Relaxed structures: I4/mcm AgAuF4(101) on I-42d CuInS2(101)

2 cells of AgAuF4(101) on 2 of CuInS2(101), with [1-1-1] along [11-1]; the film is strained by +1.7% and −2.2% in the plane and +1.0% along its normal. The learned potential PET-MAD placed the film on the substrate, for up to three pairs of terminations. DFT then relaxed up to 6 Å on each side of the interface, with the rest of the substrate held and the rest of the film rigid, and the same atoms of each slab alone.

The interface (20 Ag, 20 Au, 20 Cu, 80 F, 20 In and 40 S atoms), relaxed in r2SCAN+rVV10:
200
Lattice="-2.7485 6.1944 0 -8.2456 -6.1944 0 0 0 64.8" pbc="T T F"
S -6.781 -4.136 6.885
S -4.032 2.058 6.885
Cu -8.252 -5.532 7.522
Cu -5.503 0.663 7.522
Cu -7.936 -2.775 8.173
Cu -5.187 3.42 8.173
S -7.004 -0.626 8.352
S -1.507 -0.626 8.352
In -8.35 1.441 8.933
In -2.853 1.441 8.933
S -9.519 -2.957 9.717
S -4.022 -2.957 9.717
In -5.496 -1.04 10.301
In -2.747 5.154 10.301
S -9.6 0.859 11.04
S -4.103 0.859 11.04
Cu -8.233 -3.565 11.523
Cu -5.484 2.629 11.523
S -7.031 -1.709 12.135
S -4.282 4.486 12.135
Cu -8.246 0.145 12.751
Cu -2.748 0.145 12.751
S -6.871 1.927 13.223
S -1.374 1.927 13.223
In -5.497 -2.343 13.982
In -2.748 3.852 13.982
S -9.46 -0.489 14.598
S -3.963 -0.489 14.598
In -8.246 -4.83 15.214
In -5.497 1.364 15.214
S -6.871 -2.906 15.973
S -4.123 3.289 15.973
Cu -8.246 -1.123 16.445
Cu -2.748 -1.123 16.445
S -7.031 0.73 17.061
S -1.534 0.73 17.061
Cu -5.497 -3.61 17.677
Cu -2.748 2.584 17.677
S -9.62 -1.828 18.15
S -4.123 -1.828 18.15
In -8.246 -6.098 18.908
In -5.497 0.097 18.908
S -6.712 -4.244 19.524
S -3.963 1.95 19.524
In -8.246 -2.391 20.14
In -5.497 3.803 20.14
S -6.871 -0.467 20.899
S -1.374 -0.467 20.899
Cu -8.246 1.316 21.372
Cu -2.748 1.316 21.372
S -4.282 -3.025 21.987
S -1.534 3.17 21.987
Cu -5.497 -1.171 22.603
Cu -2.748 5.023 22.603
S -9.62 0.611 23.076
S -4.123 0.611 23.076
In -8.246 -3.659 23.835
In -5.497 2.536 23.835
S -6.712 -1.805 24.451
S -3.963 4.389 24.451
In -8.246 0.048 25.066
In -2.748 0.048 25.066
S -6.873 1.975 25.809
S -1.39 1.99 25.797
Cu -5.464 -2.41 26.334
Cu -2.787 3.738 26.324
S -9.808 -0.601 26.859
S -4.201 -0.615 26.961
Cu -8.257 -4.94 27.485
Cu -5.502 1.198 27.506
S -6.876 -3.19 27.949
S -4.148 2.994 27.956
In -8.167 -1.217 28.664
In -2.789 -1.412 29.071
S -1.31 0.662 29.234
S -6.757 0.644 29.322
In -5.477 -3.756 30.083
In -2.947 2.482 30.161
S -9.663 -1.714 30.578
S -4.641 -1.566 30.668
F -4.37 3.948 30.818
F -4.125 1.217 31.146
F -7.202 -3.85 31.174
Au -0.185 0.095 31.16
F -7.455 1.818 32.215
F -1.772 1.823 32.206
Ag -8.427 -2.329 32.592
Ag -3.227 -2.321 32.562
F -10.398 -0.323 33.027
F -2.122 -0.469 33.655
F -7.486 -0.429 33.709
Au -2.996 1.278 33.694
F -3.916 3.016 33.738
Au -8.442 1.274 33.815
F -6.617 -3.19 33.941
F -9.409 -2.784 34.761
F -3.906 -2.751 34.764
Ag -5.702 -1.123 35.045
Ag -2.988 5.087 35.022
F -4.062 0.646 35.213
F -9.385 0.682 35.415
F -6.652 0.986 36.075
F -1.193 0.986 36.057
Au -8.484 -3.526 36.315
Au -5.72 2.685 36.314
F -4.776 4.381 36.549
F -7.54 -1.837 36.564
F -10.315 -1.401 37.24
F -4.818 -1.401 37.24
Ag -8.423 0.264 37.56
Ag -2.926 0.264 37.56
F -7.565 -4.262 37.874
F -4.816 1.932 37.874
F -7.571 2.287 38.536
F -2.073 2.287 38.536
Au -5.679 -2.171 38.822
Au -2.93 4.024 38.822
F -6.548 -0.441 39.104
F -1.051 -0.441 39.104
F -9.292 -0.085 39.76
F -3.795 -0.085 39.76
Ag -8.432 -4.612 40.078
Ag -5.684 1.583 40.078
F -6.542 -2.945 40.398
F -3.793 3.25 40.398
F -9.285 -2.585 41.059
F -3.788 -2.585 41.059
Au -8.425 -0.853 41.333
Au -2.928 -0.853 41.333
F -7.568 0.885 41.62
F -2.07 0.885 41.62
F -7.566 -4.955 42.279
F -4.818 1.24 42.279
Ag -5.674 -3.289 42.599
Ag -2.926 2.905 42.599
F -7.565 -1.621 42.913
F -4.816 4.574 42.913
F -10.319 -1.266 43.575
F -4.822 -1.266 43.575
Au -8.427 -5.724 43.861
Au -5.679 0.47 43.861
F -6.548 2.201 44.143
F -1.051 2.201 44.143
F -6.543 -3.639 44.799
F -3.795 2.556 44.799
Ag -8.432 -1.971 45.117
Ag -2.935 -1.971 45.117
F -6.542 -0.304 45.437
F -1.045 -0.304 45.437
F -9.285 0.056 46.098
F -3.788 0.056 46.098
Au -8.425 1.789 46.372
Au -2.928 1.789 46.372
F -4.819 -2.668 46.658
F -2.07 3.526 46.658
F -7.566 -2.313 47.318
F -4.818 3.881 47.318
Ag -5.674 -0.648 47.638
Ag -2.926 5.546 47.638
F -7.565 1.02 47.952
F -2.068 1.02 47.952
F -7.571 -4.819 48.614
F -4.822 1.375 48.614
Au -8.427 -3.083 48.9
Au -5.679 3.112 48.9
F -9.296 -1.353 49.182
F -3.799 -1.353 49.182
F -6.543 -0.997 49.838
F -3.795 5.197 49.838
Ag -8.432 0.67 50.156
Ag -2.935 0.67 50.156
F -6.542 2.338 50.476
F -1.045 2.338 50.476
F -3.811 2.773 51.149
F -6.601 -3.437 51.163
Au -5.647 -1.754 51.404
Au -2.904 4.479 51.415
F -4.697 -0.068 51.669
F -10.239 -0.01 51.682
F -7.365 0.466 52.402
F -2.002 0.385 52.616
Ag -5.591 2.094 52.712
Ag -8.439 -4.161 52.766
F -4.747 -2.516 52.963
F -1.994 3.74 52.964
F -7.474 -2.009 53.613
Au -8.338 -0.296 53.905
F -4.855 4.128 53.858
Au -3.042 -0.362 54.094
F -6.449 -4.772 54.184
F -3.966 1.349 54.32
F -1.15 1.839 55.052
Ag -2.849 3.545 55.246
Ag -5.768 -2.697 55.252
F -9.287 -1.054 55.386
F -4.125 -1.146 55.507
F -1.021 -0.659 56.189
Au -8.298 -5.194 56.468
F -7.334 -3.525 56.684
F -10.032 0.213 57.855

The strained slab of I4/mcm AgAuF4(101) alone (20 Ag, 20 Au and 80 F atoms), relaxed in r2SCAN+rVV10:
120
Lattice="-2.7485 6.1944 0 -8.2456 -6.1944 0 0 0 43.2" pbc="T T F"
F -1.353 0.767 7.666
F -4.058 4.498 8.819
Au -0.325 -0.034 9.037
F -7.601 -4.561 9.312
F -7.245 2.095 10.012
F -2.078 2.074 10.105
Ag -8.507 -2.563 10.241
Ag -5.633 3.685 10.239
F -10.221 -0.886 10.446
F -7.434 -0.404 11.176
F -2.184 -0.441 11.291
Au -8.348 1.313 11.411
F -6.533 -3.175 11.647
Au -3.035 1.29 11.574
F -3.907 3.005 11.865
F -9.41 -2.767 12.511
F -3.9 -2.696 12.508
Ag -2.96 5.133 12.711
Ag -5.795 -1.126 12.765
F -9.402 0.568 12.882
F -4.024 0.501 13.064
F -6.69 1.032 13.798
F -1.161 0.984 13.771
Au -8.491 -3.509 14.05
Au -5.743 2.721 14.058
F -7.581 -1.806 14.32
F -4.792 4.404 14.308
F -10.338 -1.374 14.982
F -4.841 -1.374 14.982
Ag -8.447 0.291 15.302
Ag -2.949 0.291 15.302
F -7.588 -4.234 15.616
F -4.84 1.96 15.616
F -7.594 2.315 16.278
F -2.097 2.315 16.278
Au -5.702 -2.143 16.564
Au -2.954 4.051 16.564
F -6.572 -0.413 16.846
F -1.075 -0.413 16.846
F -9.315 -0.058 17.502
F -3.818 -0.058 17.502
Ag -8.456 -4.584 17.82
Ag -5.707 1.61 17.82
F -6.566 -2.917 18.14
F -3.817 3.277 18.14
F -9.309 -2.557 18.801
F -3.812 -2.557 18.801
Au -8.448 -0.825 19.075
Au -2.951 -0.825 19.075
F -7.591 0.913 19.361
F -2.094 0.913 19.361
F -7.59 -4.927 20.02
F -4.841 1.267 20.02
Ag -5.698 -3.262 20.341
Ag -2.95 2.932 20.341
F -7.588 -1.593 20.655
F -4.84 4.601 20.655
F -10.343 -1.238 21.317
F -4.846 -1.238 21.317
Au -8.451 -5.697 21.603
Au -5.702 0.498 21.603
F -6.572 2.228 21.885
F -1.075 2.228 21.885
F -6.567 -3.611 22.541
F -3.818 2.583 22.541
Ag -8.456 -1.943 22.858
Ag -2.959 -1.943 22.858
F -6.566 -0.276 23.179
F -1.069 -0.276 23.179
F -9.309 0.084 23.84
F -3.812 0.084 23.84
Au -8.448 1.816 24.114
Au -2.951 1.816 24.114
F -4.843 -2.64 24.4
F -2.094 3.554 24.4
F -7.59 -2.286 25.059
F -4.841 3.909 25.059
Ag -5.698 -0.621 25.38
Ag -2.95 5.574 25.38
F -7.588 1.048 25.694
F -2.091 1.048 25.694
F -7.594 -4.792 26.355
F -4.846 1.403 26.355
Au -8.451 -3.055 26.642
Au -5.702 3.139 26.642
F -9.32 -1.325 26.924
F -3.823 -1.325 26.924
F -6.567 -0.97 27.58
F -3.818 5.224 27.58
Ag -8.456 0.698 27.897
Ag -2.959 0.698 27.897
F -6.566 2.365 28.218
F -1.069 2.365 28.218
F -6.625 -3.41 28.905
F -3.834 2.801 28.89
Au -5.67 -1.727 29.146
Au -2.928 4.506 29.157
F -10.263 0.017 29.424
F -4.721 -0.04 29.41
F -7.389 0.494 30.144
F -2.026 0.412 30.358
Ag -8.463 -4.133 30.508
Ag -5.615 2.121 30.453
F -4.771 -2.489 30.704
F -2.018 3.767 30.705
F -7.497 -1.981 31.355
Au -8.361 -0.269 31.647
F -4.879 4.155 31.6
Au -3.066 -0.335 31.836
F -6.472 -4.745 31.926
F -3.989 1.377 32.062
F -1.173 1.867 32.793
Ag -5.792 -2.669 32.994
Ag -2.873 3.573 32.988
F -9.31 -1.026 33.128
F -4.149 -1.119 33.248
F -1.045 -0.631 33.931
Au -8.321 -5.166 34.21
F -7.358 -3.498 34.426
F -10.055 0.24 35.597

The interface (20 Ag, 20 Au, 20 Cu, 80 F, 20 In and 40 S atoms), relaxed in r2SCAN+rVV10:
200
Lattice="-2.7485 6.1944 0 -8.2456 -6.1944 0 0 0 64.8" pbc="T T F"
S -6.893 -0.528 6.649
S -1.396 -0.528 6.649
S -9.383 -2.906 7.85
S -3.886 -2.906 7.85
In -7.856 1.217 7.934
In -2.358 1.217 7.934
In -5.48 -1.175 8.514
In -2.731 5.019 8.514
S -9.729 0.827 9.431
S -4.232 0.827 9.431
Cu -8.348 -3.522 9.789
Cu -5.6 2.673 9.789
S -7.009 -1.733 10.433
S -4.26 4.461 10.433
Cu -8.227 0.115 11.035
Cu -2.73 0.115 11.035
S -6.885 1.922 11.545
S -1.388 1.922 11.545
In -5.497 -2.343 12.293
In -2.748 3.852 12.293
S -9.46 -0.489 12.909
S -3.963 -0.489 12.909
In -8.246 -4.83 13.525
In -5.497 1.364 13.525
S -6.871 -2.906 14.283
S -4.123 3.289 14.283
Cu -8.246 -1.123 14.756
Cu -2.748 -1.123 14.756
S -7.031 0.73 15.372
S -1.534 0.73 15.372
Cu -5.497 -3.61 15.988
Cu -2.748 2.584 15.988
S -9.62 -1.828 16.46
S -4.123 -1.828 16.46
In -8.246 -6.098 17.219
In -5.497 0.097 17.219
S -6.712 -4.244 17.835
S -3.963 1.95 17.835
In -8.246 -2.391 18.451
In -5.497 3.803 18.451
S -6.871 -0.467 19.21
S -1.374 -0.467 19.21
Cu -8.246 1.316 19.682
Cu -2.748 1.316 19.682
S -4.282 -3.025 20.298
S -1.534 3.17 20.298
Cu -5.497 -1.171 20.914
Cu -2.748 5.023 20.914
S -9.62 0.611 21.387
S -4.123 0.611 21.387
In -8.246 -3.659 22.146
In -5.497 2.536 22.146
S -6.712 -1.805 22.761
S -3.963 4.389 22.761
In -8.246 0.048 23.377
In -2.748 0.048 23.377
S -6.871 1.973 24.136
S -1.374 1.973 24.136
Cu -5.497 -2.439 24.609
Cu -2.748 3.755 24.609
S -9.78 -0.586 25.224
S -4.282 -0.586 25.224
Cu -8.242 -4.915 25.814
Cu -5.454 1.306 25.826
S -6.858 -3.167 26.293
S -4.07 3.05 26.38
In -8.264 -1.293 27.051
In -2.721 -1.22 27.079
S -6.834 0.668 27.554
S -1.227 0.699 27.642
In -5.629 -3.753 28.402
In -2.846 2.455 28.522
S -4.322 -1.696 28.944
S -9.525 -1.868 29.118
Cu -5.346 0.293 29.116
Cu -10.669 0.241 29.232
Cu -8.127 -3.293 30.015
Cu -5.648 3.346 30.077
F -1.245 -0.847 30.169
S -4.295 1.727 30.389
S -6.544 -4.695 30.491
F -1.272 1.754 31.286
Au -2.112 0.012 31.713
F -2.987 -1.725 32.027
F -2.902 4.123 32.473
F -5.889 -2.004 32.553
Ag -7.422 -3.787 32.694
Ag -4.762 2.401 32.807
F -2.976 0.816 33.282
F -8.341 -5.815 33.758
F -5.793 0.397 33.822
Au -10.176 -1.332 33.962
Au -4.857 -1.309 34.043
F -9.219 -3.021 34.153
F -6.671 3.169 34.255
F -6.599 -3.502 34.999
F -3.804 2.796 35.004
Ag -7.486 1.118 35.303
Ag -1.943 1.1 35.337
F -9.216 -0.578 35.488
F -3.837 -0.607 35.562
F -6.574 -1.004 36.305
F -3.783 5.208 36.285
Au -7.494 -2.709 36.56
Au -4.731 3.521 36.557
F -8.422 -4.409 36.83
F -5.655 1.822 36.82
F -8.39 1.387 37.488
F -2.893 1.387 37.488
Ag -10.282 -0.279 37.809
Ag -4.785 -0.279 37.809
F -8.391 -1.947 38.123
F -2.894 -1.947 38.123
F -5.637 -2.302 38.784
F -2.888 3.892 38.784
Au -7.529 2.156 39.07
Au -2.032 2.156 39.07
F -6.66 0.426 39.352
F -1.162 0.426 39.352
F -9.413 0.071 40.008
F -3.916 0.071 40.008
Ag -7.524 -1.597 40.326
Ag -4.775 4.597 40.326
F -9.414 -3.264 40.646
F -6.666 2.93 40.646
F -6.67 -3.624 41.308
F -3.922 2.57 41.308
Au -7.531 -5.356 41.581
Au -4.783 0.838 41.581
F -5.64 -0.9 41.867
F -2.891 5.294 41.867
F -8.39 -1.255 42.527
F -2.893 -1.255 42.527
Ag -4.785 -2.92 42.847
Ag -2.036 3.275 42.847
F -8.391 -4.588 43.161
F -5.643 1.606 43.161
F -8.385 1.251 43.823
F -2.888 1.251 43.823
Au -7.529 -0.485 44.109
Au -2.032 -0.485 44.109
F -6.66 -2.215 44.391
F -3.911 3.979 44.391
F -9.413 -2.571 45.047
F -3.916 -2.571 45.047
Ag -7.524 -4.238 45.365
Ag -4.775 1.956 45.365
F -6.666 0.289 45.685
F -1.169 0.289 45.685
F -9.419 -0.071 46.346
F -3.922 -0.071 46.346
Au -4.783 -1.803 46.62
Au -2.034 4.391 46.62
F -5.64 -3.541 46.906
F -2.891 2.653 46.906
F -8.39 -3.896 47.566
F -5.641 2.299 47.566
Ag -7.533 0.633 47.886
Ag -2.036 0.633 47.886
F -5.643 -1.035 48.2
F -2.894 5.159 48.2
F -8.385 -1.39 48.862
F -2.888 -1.39 48.862
Au -7.529 -3.126 49.148
Au -4.78 3.068 49.148
F -6.66 -4.857 49.43
F -3.911 1.338 49.43
F -6.664 0.983 50.086
F -1.167 0.983 50.086
Ag -10.272 -0.685 50.404
Ag -4.775 -0.685 50.404
F -6.666 -2.352 50.724
F -3.917 3.842 50.724
F -9.397 -2.788 51.397
F -3.857 -2.772 51.411
Au -7.561 1.74 51.652
Au -2.058 1.701 51.663
F -2.968 -0.005 51.93
F -8.51 0.053 51.917
F -5.842 -0.481 52.65
F -2.96 5.795 52.864
Ag -7.617 -2.109 52.959
Ag -4.769 4.146 53.014
F -5.712 -3.693 53.211
F -2.968 2.44 53.212
F -5.734 1.994 53.861
F -8.352 -4.143 54.106
Au -4.87 0.282 54.153
Au -10.166 0.347 54.342
F -4.01 -1.437 54.432
F -9.242 -1.364 54.568
F -3.812 4.34 55.3
Ag -4.691 -3.512 55.5
Ag -2.113 2.634 55.494
F -3.921 1.039 55.634
F -9.083 1.131 55.755
F -1.192 0.644 56.437
Au -2.161 -1.016 56.716
F -5.873 3.511 56.932
F -3.176 -0.227 58.103
